Relaxed structures: F-43m CuI(110) on Pbam Ca2SnO4(010)

3 cells of CuI(110) on 4 of Ca2SnO4(010), with [001] along [100]; the film is strained by +3.0% and −4.0% in the plane and +1.4% along its normal. The learned potential PET-MAD placed the film on the substrate, for up to three pairs of terminations. DFT then relaxed up to 6 Å on each side of the interface, with the rest of the substrate held and the rest of the film rigid, and the same atoms of each slab alone.

The interface (32 Ca, 27 Cu, 27 I, 64 O and 16 Sn atoms), relaxed in r2SCAN+rVV10:
166
Lattice="0 5.7479 0 -13.0717 0 0 0 0 50.4" pbc="T T F"
O -9.804 1.084 6.503
O -6.536 1.084 6.503
O -3.268 1.084 6.503
O 0 1.084 6.503
Sn -11.439 5.712 7.114
Sn -8.171 5.712 7.114
Sn -4.903 5.712 7.114
Sn -1.635 5.712 7.114
O -9.804 4.421 7.481
O -6.536 4.421 7.481
O -3.268 4.421 7.481
O 0 4.421 7.481
Ca -9.804 2.467 8.684
Ca -6.536 2.467 8.684
Ca -3.268 2.467 8.684
Ca 0 2.467 8.684
O -11.439 0.795 8.939
O -8.171 0.795 8.939
O -4.904 0.795 8.939
O -1.635 0.795 8.939
O -11.44 3.655 9.95
O -8.172 3.655 9.95
O -4.904 3.655 9.95
O -1.636 3.655 9.95
Ca -9.805 5.342 10.136
Ca -6.537 5.342 10.136
Ca -3.269 5.342 10.136
Ca -0.001 5.342 10.136
O -9.804 1.569 11.382
O -6.536 1.569 11.382
O -3.268 1.569 11.382
O 0 1.569 11.382
Sn -11.438 2.874 11.824
Sn -8.17 2.874 11.824
Sn -4.902 2.874 11.824
Sn -1.634 2.874 11.824
O -9.804 4.179 12.299
O -6.536 4.179 12.299
O -3.268 4.179 12.299
O 0 4.179 12.299
Ca -9.804 0.403 13.583
Ca -6.536 0.403 13.583
Ca -3.268 0.403 13.583
Ca 0 0.403 13.583
O -11.438 2.088 13.694
O -8.17 2.088 13.694
O -4.902 2.088 13.694
O -1.634 2.088 13.694
O -11.438 4.962 14.794
O -8.17 4.962 14.794
O -4.902 4.962 14.794
O -1.634 4.962 14.794
Ca -9.804 3.277 14.905
Ca -6.536 3.277 14.905
Ca -3.268 3.277 14.905
Ca 0 3.277 14.905
O -9.804 1.305 16.189
O -6.536 1.305 16.189
O -3.268 1.305 16.189
O 0 1.305 16.189
Sn -11.438 0 16.664
Sn -8.17 0 16.664
Sn -4.902 0 16.664
Sn -1.634 0 16.664
O -9.804 4.443 17.139
O -6.536 4.443 17.139
O -3.268 4.443 17.139
O 0 4.443 17.139
Ca -9.804 2.471 18.423
Ca -6.536 2.471 18.423
Ca -3.268 2.471 18.423
Ca 0 2.471 18.423
O -11.438 0.786 18.535
O -8.17 0.786 18.535
O -4.902 0.786 18.535
O -1.634 0.786 18.535
O -11.46 3.659 19.614
O -8.17 3.664 19.608
O -4.88 3.659 19.614
O -1.634 3.67 19.633
Ca -9.807 5.345 19.732
Ca -6.533 5.345 19.731
Ca -13.07 5.353 19.751
Ca -3.27 5.353 19.75
O -9.811 1.581 20.991
O -6.529 1.581 20.991
O -3.259 1.585 21.044
O -0.009 1.586 21.045
Sn -11.424 2.877 21.483
Sn -8.17 2.895 21.479
Sn -4.916 2.877 21.482
Sn -1.635 2.893 21.495
O -9.831 4.19 21.911
O -6.509 4.19 21.909
O -3.269 4.207 21.989
O -0.001 4.207 21.988
Ca -9.765 0.395 23.238
Ca -6.575 0.392 23.236
Ca -13.05 0.485 23.282
Ca -3.292 0.484 23.282
O -8.17 2.102 23.319
O -11.427 2.141 23.377
O -4.915 2.14 23.376
O -1.635 2.156 23.396
O -8.17 4.935 24.246
Ca -13.059 3.518 24.39
Ca -3.283 3.517 24.391
Ca -9.751 3.426 24.502
Ca -6.592 3.422 24.506
O -11.396 5.035 24.501
O -4.947 5.032 24.502
O -1.636 5.093 24.494
Cu -11.171 5.431 26.322
Cu -5.181 5.425 26.323
Cu -1.639 5.655 26.3
I -8.184 1.697 26.655
I -12.663 1.791 26.837
I -3.703 1.792 26.836
Cu -8.187 3.304 28.613
I -10.35 4.784 28.633
I -6.025 4.785 28.629
I -1.651 4.79 28.729
Cu -12.528 3.441 28.84
Cu -3.847 3.442 28.837
Cu -10.349 0.516 30.802
Cu -6.029 0.515 30.801
Cu -1.654 0.548 30.841
I -8.189 1.951 30.841
I -12.532 1.91 30.906
I -3.847 1.911 30.904
Cu -12.548 3.41 32.984
Cu -8.191 3.41 32.984
Cu -3.833 3.41 32.984
I -10.369 4.827 32.984
I -6.012 4.827 32.984
I -1.654 4.827 32.984
Cu -10.369 0.536 35.13
Cu -6.012 0.536 35.13
Cu -1.655 0.536 35.13
I -12.547 1.953 35.129
I -8.19 1.953 35.129
I -3.833 1.953 35.129
Cu -12.548 3.41 37.275
Cu -8.191 3.41 37.275
Cu -3.833 3.41 37.275
I -10.369 4.827 37.275
I -6.012 4.827 37.275
I -1.654 4.827 37.275
I -12.543 1.922 39.394
I -8.186 1.922 39.394
I -3.829 1.922 39.394
Cu -10.363 0.507 39.466
Cu -6.005 0.507 39.466
Cu -1.648 0.507 39.466
I -10.355 4.728 41.531
I -5.997 4.728 41.531
I -1.64 4.728 41.531
Cu -12.524 3.159 41.68
Cu -8.166 3.159 41.68
Cu -3.809 3.159 41.68
Cu -10.391 1.23 42.761
Cu -6.033 1.23 42.761
Cu -1.676 1.23 42.761
I -12.567 1.928 43.904
I -8.21 1.928 43.904
I -3.852 1.928 43.904

The strained slab of F-43m CuI(110) alone (27 Cu and 27 I atoms), relaxed in r2SCAN+rVV10:
54
Lattice="0 5.7479 0 -13.0717 0 0 0 0 30.72" pbc="T T F"
I -12.807 1.904 6.616
I -8.444 1.91 6.605
I -4.082 1.91 6.608
Cu -10.649 1.232 7.775
Cu -6.295 1.224 7.764
Cu -1.944 1.225 7.786
Cu -12.341 3.139 8.787
Cu -7.998 3.134 8.779
Cu -3.641 3.145 8.786
I -5.936 4.718 8.948
I -10.289 4.724 8.951
I -1.579 4.714 8.954
Cu -10.385 0.529 10.986
Cu -6.029 0.521 10.984
Cu -1.671 0.532 10.978
I -12.558 1.931 11.088
I -8.198 1.933 11.085
I -3.845 1.932 11.087
Cu -12.556 3.432 13.195
Cu -8.199 3.432 13.195
Cu -3.842 3.432 13.195
I -10.377 4.849 13.194
I -6.02 4.849 13.194
I -1.663 4.849 13.194
Cu -10.378 0.558 15.34
Cu -6.021 0.558 15.34
Cu -1.663 0.558 15.34
I -12.556 1.975 15.34
I -8.199 1.975 15.34
I -3.842 1.975 15.34
Cu -12.556 3.432 17.486
Cu -8.199 3.432 17.486
Cu -3.842 3.432 17.486
I -10.377 4.849 17.486
I -6.02 4.849 17.486
I -1.663 4.849 17.486
I -12.552 1.944 19.605
I -8.195 1.944 19.605
I -3.837 1.944 19.605
Cu -10.371 0.529 19.677
Cu -6.014 0.529 19.677
Cu -1.657 0.529 19.677
I -10.363 4.75 21.741
I -6.006 4.75 21.741
I -1.649 4.75 21.741
Cu -12.532 3.181 21.89
Cu -8.175 3.181 21.89
Cu -3.818 3.181 21.89
Cu -10.399 1.252 22.972
Cu -6.042 1.252 22.972
Cu -1.685 1.252 22.972
I -12.575 1.95 24.115
I -8.218 1.95 24.115
I -3.861 1.95 24.115

The interface (32 Ca, 27 Cu, 27 I, 64 O and 16 Sn atoms), relaxed in r2SCAN+rVV10:
166
Lattice="0 5.7479 0 -13.0717 0 0 0 0 50.4" pbc="T T F"
O -11.44 3.879 6.569
O -8.172 3.879 6.569
O -4.905 3.879 6.569
O -1.637 3.879 6.569
Ca -9.806 5.237 6.806
Ca -6.538 5.237 6.806
Ca -3.27 5.237 6.806
Ca -0.002 5.237 6.806
O -9.804 1.515 7.875
O -6.536 1.515 7.875
O -3.268 1.515 7.875
O 0 1.515 7.875
Sn -11.438 2.851 8.305
Sn -8.17 2.851 8.305
Sn -4.902 2.851 8.305
Sn -1.634 2.851 8.305
O -9.804 4.139 8.885
O -6.537 4.139 8.885
O -3.269 4.139 8.885
O -0.001 4.139 8.885
Ca -9.803 0.41 10.126
Ca -6.535 0.41 10.126
Ca -3.267 0.41 10.126
Ca 0.001 0.41 10.126
O -11.438 2.075 10.187
O -8.17 2.075 10.187
O -4.902 2.075 10.187
O -1.634 2.075 10.187
O -11.439 4.96 11.303
O -8.171 4.96 11.303
O -4.903 4.96 11.303
O -1.635 4.96 11.303
Ca -9.804 3.277 11.4
Ca -6.536 3.277 11.4
Ca -3.268 3.277 11.4
Ca 0 3.277 11.4
O -9.804 1.305 12.683
O -6.536 1.305 12.683
O -3.268 1.305 12.683
O 0 1.305 12.683
Sn -11.438 0 13.158
Sn -8.17 0 13.158
Sn -4.902 0 13.158
Sn -1.634 0 13.158
O -9.804 4.443 13.634
O -6.536 4.443 13.634
O -3.268 4.443 13.634
O 0 4.443 13.634
Ca -9.804 2.471 14.917
Ca -6.536 2.471 14.917
Ca -3.268 2.471 14.917
Ca 0 2.471 14.917
O -11.438 0.786 15.029
O -8.17 0.786 15.029
O -4.902 0.786 15.029
O -1.634 0.786 15.029
O -11.438 3.66 16.128
O -8.17 3.66 16.128
O -4.902 3.66 16.128
O -1.634 3.66 16.128
Ca -9.804 5.345 16.24
Ca -6.536 5.345 16.24
Ca -3.268 5.345 16.24
Ca 0 5.345 16.24
O -9.804 1.569 17.523
O -6.536 1.569 17.523
O -3.268 1.569 17.523
O 0 1.569 17.523
Sn -11.438 2.874 17.999
Sn -8.17 2.874 17.999
Sn -4.902 2.874 17.999
Sn -1.634 2.874 17.999
O -9.804 4.179 18.474
O -6.536 4.179 18.474
O -3.268 4.179 18.474
O 0 4.179 18.474
Ca -9.806 0.407 19.762
Ca -6.536 0.426 19.775
Ca -3.266 0.407 19.762
Ca 0 0.396 19.768
O -11.44 2.085 19.862
O -8.177 2.099 19.86
O -4.895 2.099 19.86
O -1.632 2.085 19.862
Ca -9.796 3.289 21.049
Ca -6.536 3.313 21.032
Ca -3.276 3.289 21.049
Ca 0 3.266 21.047
O -11.439 4.951 20.964
O -8.178 4.988 20.97
O -4.895 4.988 20.97
O -1.633 4.952 20.964
O -9.829 1.287 22.347
O -6.537 1.327 22.26
O -3.243 1.288 22.346
O 0 1.234 22.361
Sn -8.157 0.048 22.841
Sn -4.915 0.049 22.841
Sn -11.428 5.678 22.859
Sn -1.644 5.679 22.859
O 0 4.344 23.256
O -9.785 4.398 23.258
O -3.287 4.399 23.258
O -6.536 4.478 23.253
Ca 0 2.317 24.432
Ca -9.784 2.403 24.467
Ca -3.289 2.405 24.467
Ca -6.537 2.647 24.53
O -8.057 1.043 24.615
O -5.015 1.045 24.614
O -11.396 0.9 24.669
O -1.677 0.901 24.669
Cu -6.539 0.134 25.869
Cu -10.953 5.698 26.325
Cu -2.129 5.699 26.323
I -8.685 4.28 26.658
I -4.398 4.281 26.656
I -0.006 4.192 26.812
I -6.542 1.244 28.492
I -10.865 1.248 28.623
I -2.219 1.249 28.622
Cu -8.687 2.667 28.697
Cu -4.398 2.668 28.696
Cu -0.006 2.563 28.834
Cu -6.543 5.608 30.71
I -8.698 4.142 30.813
I -4.388 4.142 30.813
I -0.007 4.156 30.85
Cu -10.88 5.537 30.775
Cu -2.206 5.538 30.775
I -10.9 1.246 32.929
I -6.543 1.246 32.929
I -2.186 1.246 32.929
Cu -8.722 2.663 32.929
Cu -4.365 2.663 32.929
Cu -0.008 2.663 32.929
I -8.722 4.12 35.074
I -4.364 4.12 35.074
I -0.007 4.12 35.074
Cu -10.901 5.537 35.074
Cu -6.544 5.537 35.074
Cu -2.186 5.537 35.074
I -10.9 1.246 37.22
I -6.543 1.246 37.22
I -2.186 1.246 37.22
Cu -8.722 2.663 37.22
Cu -4.365 2.663 37.22
Cu -0.008 2.663 37.22
I -8.717 4.15 39.339
I -4.36 4.15 39.339
I -0.003 4.15 39.339
Cu -10.894 5.566 39.411
Cu -6.537 5.566 39.411
Cu -2.18 5.566 39.411
I -10.886 1.345 41.475
I -6.529 1.345 41.475
I -2.172 1.345 41.475
Cu -13.055 2.913 41.624
Cu -8.698 2.913 41.624
Cu -4.34 2.913 41.624
Cu -10.922 4.842 42.706
Cu -6.565 4.842 42.706
Cu -2.208 4.842 42.706
I -8.741 4.145 43.849
I -4.384 4.145 43.849
I -0.027 4.145 43.849

The interface (32 Ca, 27 Cu, 27 I, 64 O and 16 Sn atoms), relaxed in r2SCAN+rVV10:
166
Lattice="0 5.7479 0 -13.0717 0 0 0 0 50.4" pbc="T T F"
O -11.438 0.706 6.677
O -8.17 0.706 6.677
O -4.902 0.706 6.677
O -1.634 0.706 6.677
Ca -9.803 2.175 6.679
Ca -6.535 2.175 6.679
Ca -3.267 2.175 6.679
Ca 0.001 2.175 6.679
O -11.438 3.589 7.656
O -8.17 3.589 7.656
O -4.902 3.589 7.656
O -1.634 3.589 7.656
Ca -9.803 5.294 7.805
Ca -6.535 5.294 7.805
Ca -3.267 5.294 7.805
Ca 0.001 5.294 7.805
O -9.804 1.556 9.125
O -6.537 1.556 9.125
O -3.269 1.556 9.125
O -0.001 1.556 9.125
Sn -11.438 2.86 9.561
Sn -8.17 2.86 9.561
Sn -4.902 2.86 9.561
Sn -1.634 2.86 9.561
O -9.804 4.165 10.035
O -6.536 4.165 10.035
O -3.268 4.165 10.035
O 0 4.165 10.035
Ca -9.804 0.403 11.318
Ca -6.536 0.403 11.318
Ca -3.268 0.403 11.318
Ca 0 0.403 11.318
O -11.438 2.088 11.43
O -8.17 2.088 11.43
O -4.902 2.088 11.43
O -1.634 2.088 11.43
O -11.438 4.962 12.529
O -8.17 4.962 12.529
O -4.902 4.962 12.529
O -1.634 4.962 12.529
Ca -9.804 3.277 12.641
Ca -6.536 3.277 12.641
Ca -3.268 3.277 12.641
Ca 0 3.277 12.641
O -9.804 1.305 13.924
O -6.536 1.305 13.924
O -3.268 1.305 13.924
O 0 1.305 13.924
Sn -11.438 0 14.399
Sn -8.17 0 14.399
Sn -4.902 0 14.399
Sn -1.634 0 14.399
O -9.804 4.443 14.874
O -6.536 4.443 14.874
O -3.268 4.443 14.874
O 0 4.443 14.874
Ca -9.804 2.471 16.158
Ca -6.536 2.471 16.158
Ca -3.268 2.471 16.158
Ca 0 2.471 16.158
O -11.438 0.786 16.27
O -8.17 0.786 16.27
O -4.902 0.786 16.27
O -1.634 0.786 16.27
O -11.438 3.66 17.369
O -8.17 3.66 17.369
O -4.902 3.66 17.369
O -1.634 3.66 17.369
Ca -9.804 5.345 17.481
Ca -6.536 5.345 17.481
Ca -3.268 5.345 17.481
Ca 0 5.345 17.481
O -9.804 1.569 18.764
O -6.536 1.569 18.764
O -3.268 1.569 18.764
O 0 1.569 18.764
Sn -11.438 2.874 19.239
Sn -8.17 2.874 19.239
Sn -4.902 2.874 19.239
Sn -1.634 2.874 19.239
O -9.804 4.176 19.697
O -6.516 4.176 19.694
O -3.263 4.183 19.718
O -0.007 4.185 19.706
Ca -9.801 0.42 20.948
Ca -6.507 0.405 20.94
Ca -13.06 0.406 21.001
Ca -3.241 0.407 21.004
O -11.44 2.1 21.101
O -8.143 2.088 21.087
O -4.878 2.093 21.114
O -1.625 2.099 21.12
O -8.119 4.923 22.086
O -11.434 4.95 22.191
O -4.88 4.95 22.233
Ca -9.787 3.308 22.31
Ca -6.518 3.278 22.314
O -1.615 4.942 22.286
Ca -13.042 3.284 22.369
Ca -3.248 3.286 22.366
O -9.744 1.283 23.308
O -6.56 1.282 23.442
O -13.01 1.277 23.49
O -3.244 1.292 23.509
Sn -8.175 0.072 23.869
Sn -11.35 0.106 24.006
Sn -4.892 0.13 24.02
Sn -1.58 0.11 24.084
O -9.72 4.661 24.507
O -6.554 4.66 24.58
O -12.966 4.654 24.667
O -3.279 4.675 24.687
Cu -12.504 3.497 26.182
Cu -3.423 3.516 26.245
I -10.453 1.836 26.372
Cu -6.771 4.016 26.363
I -5.426 1.77 26.523
I -1.44 1.782 26.531
Cu -10.159 0.421 28.468
I -7.921 4.666 28.475
Cu -5.67 0.215 28.6
I -12.248 4.627 28.552
I -3.459 4.626 28.612
Cu -1.305 0.316 28.656
I -9.961 1.763 30.676
I -5.642 1.77 30.693
I -1.248 1.799 30.745
Cu -12.118 3.195 30.687
Cu -7.792 3.219 30.657
Cu -3.446 3.15 30.725
Cu -9.976 0.314 32.834
Cu -5.619 0.314 32.834
Cu -1.262 0.314 32.834
I -12.154 4.645 32.834
I -7.797 4.645 32.834
I -3.44 4.645 32.834
I -9.976 1.771 34.98
I -5.619 1.771 34.98
I -1.261 1.771 34.98
Cu -12.155 3.188 34.98
Cu -7.798 3.188 34.98
Cu -3.44 3.188 34.98
Cu -9.976 0.314 37.126
Cu -5.619 0.314 37.126
Cu -1.262 0.314 37.126
I -12.154 4.645 37.125
I -7.797 4.645 37.125
I -3.44 4.645 37.125
I -9.972 1.801 39.245
I -5.614 1.801 39.245
I -1.257 1.801 39.245
Cu -12.148 3.217 39.317
Cu -7.791 3.217 39.317
Cu -3.434 3.217 39.317
I -12.14 4.744 41.381
I -7.783 4.744 41.381
I -3.426 4.744 41.381
Cu -9.952 0.564 41.53
Cu -5.595 0.564 41.53
Cu -1.237 0.564 41.53
Cu -12.176 2.493 42.612
Cu -7.819 2.493 42.612
Cu -3.462 2.493 42.612
I -9.995 1.796 43.755
I -5.638 1.796 43.755
I -1.281 1.796 43.755
